Relaxed surfaces of MnPbF8 (C2/m)

Miller indices refer to the conventional cell with roughly a = 9.7 Å, b = 5.6 Å, c = 4.8 Å, beta = 90.5°. A slab's termination, or an adsorbate's site, needn't be the most stable one. Unless it was free, the lattice is the bulk crystal's, which may come from another functional.

A (100) slab (48 F, 6 Mn and 6 Pb atoms), relaxed in r2SCAN+rVV10:
60
Lattice="7.3282 0 0 1.0489 7.2528 0 0 0 27.3821" pbc="T T F"
F 5.042 2.639 7.156
F 1.903 6.265 7.156
F 2.803 0.994 7.598
F 6.992 4.62 7.598
F 0.383 1.787 7.998
F 2.365 3.503 7.997
F 4.571 5.414 7.998
F 6.553 7.13 7.997
Pb 5.667 1.919 8.848
Pb 2.527 5.546 8.848
Mn 2.008 1.913 8.857
Mn 6.196 5.539 8.857
F 1.637 0.32 9.706
F 3.638 2.053 9.706
F 5.825 3.946 9.706
F 7.826 5.679 9.706
F 1.221 2.823 10.134
F 5.409 6.449 10.134
F 6.329 1.154 10.505
F 3.189 4.781 10.505
F 2.996 0.772 12.039
F 7.184 4.398 12.039
F 4.967 2.727 12.404
F 1.828 6.353 12.404
F 0.354 1.596 12.844
F 2.558 3.504 12.844
F 4.543 5.223 12.844
F 6.746 7.13 12.844
Mn 0 0 13.691
Pb 3.664 0 13.691
Pb 0.524 3.626 13.691
Mn 4.189 3.626 13.691
F 1.631 0.122 14.538
F 3.834 2.03 14.538
F 5.819 3.749 14.538
F 8.023 5.656 14.538
F 6.549 0.9 14.978
F 3.41 4.526 14.978
F 1.193 2.854 15.343
F 5.381 6.481 15.343
F 5.188 2.472 16.877
F 2.048 6.098 16.877
F 2.968 0.804 17.248
F 7.156 4.43 17.248
F 0.551 1.574 17.676
F 2.552 3.306 17.676
F 4.739 5.2 17.676
F 6.74 6.933 17.676
Mn 2.181 1.713 18.525
Pb 5.85 1.707 18.534
Pb 2.71 5.334 18.534
Mn 6.369 5.34 18.525
F 1.824 0.123 19.385
F 3.806 1.839 19.384
F 6.013 3.749 19.385
F 7.994 5.465 19.384
F 1.385 2.633 19.784
F 5.574 6.259 19.784
F 6.474 0.987 20.226
F 3.335 4.614 20.226

A (100) slab (80 F, 10 Mn and 10 Pb atoms), relaxed in r2SCAN+rVV10 with the first 36 atoms held:
100
Lattice="7.3282 0 0 1.0489 7.2528 0 0 0 37.0453" pbc="T T F"
F 1.631 0.121 14.537
F 3.835 2.03 14.537
F 5.819 3.747 14.537
F 8.024 5.656 14.537
F 6.551 0.898 14.981
F 3.411 4.524 14.981
F 1.196 2.851 15.34
F 5.384 6.478 15.34
F 5.19 2.469 16.873
F 2.051 6.096 16.873
F 2.975 0.796 17.233
F 7.163 4.423 17.233
F 0.566 1.573 17.676
F 2.55 3.291 17.676
F 4.755 5.2 17.676
F 6.739 6.917 17.676
Mn 2.197 1.694 18.523
Pb 5.861 1.694 18.523
Pb 2.722 5.321 18.523
Mn 6.386 5.321 18.523
F 1.844 0.097 19.369
F 3.828 1.815 19.369
F 6.033 3.724 19.369
F 8.017 5.441 19.369
F 1.42 2.592 19.813
F 5.609 6.218 19.813
F 6.533 0.919 20.172
F 3.393 4.545 20.172
F 3.199 0.537 21.705
F 7.388 4.163 21.705
F 5.172 2.491 22.064
F 2.032 6.117 22.064
F 0.559 1.359 22.508
F 2.764 3.267 22.508
F 4.748 4.985 22.508
F 6.952 6.894 22.508
F 5.042 2.639 7.156
F 1.903 6.265 7.156
F 2.803 0.994 7.598
F 6.992 4.62 7.598
F 0.383 1.787 7.998
F 2.365 3.503 7.997
F 4.571 5.414 7.998
F 6.553 7.13 7.997
Pb 5.667 1.919 8.848
Pb 2.527 5.546 8.848
Mn 2.008 1.913 8.857
Mn 6.196 5.539 8.857
F 1.637 0.32 9.706
F 3.638 2.053 9.706
F 5.825 3.946 9.706
F 7.826 5.679 9.706
F 1.221 2.823 10.134
F 5.409 6.449 10.134
F 6.329 1.154 10.505
F 3.189 4.781 10.505
F 2.996 0.772 12.039
F 7.184 4.398 12.039
F 4.967 2.727 12.404
F 1.828 6.353 12.404
F 0.354 1.596 12.844
F 2.558 3.504 12.844
F 4.543 5.223 12.844
F 6.746 7.13 12.844
Mn 0 0 13.691
Pb 3.664 0 13.691
Pb 0.524 3.626 13.691
Mn 4.189 3.626 13.691
Pb 0.731 3.388 23.354
Mn 4.395 3.388 23.354
Mn 1.255 7.015 23.354
Pb 4.919 7.015 23.354
F 4.04 1.792 24.201
F 6.025 3.511 24.201
F 0.901 5.418 24.201
F 2.886 7.137 24.201
F 6.755 0.662 24.642
F 3.616 4.288 24.642
F 1.399 2.616 25.006
F 5.588 6.243 25.006
F 5.394 2.234 26.54
F 2.254 5.86 26.54
F 3.174 0.566 26.911
F 7.363 4.192 26.911
F 0.757 1.336 27.339
F 2.758 3.068 27.339
F 4.945 4.962 27.339
F 6.947 6.695 27.339
Mn 2.387 1.475 28.188
Pb 6.056 1.469 28.197
Pb 2.916 5.096 28.197
Mn 6.575 5.102 28.188
F 4.012 1.601 29.048
F 6.219 3.511 29.048
F 0.872 5.227 29.048
F 3.079 7.138 29.048
F 1.592 2.395 29.448
F 5.78 6.021 29.448
F 6.68 0.749 29.889
F 3.541 4.376 29.889
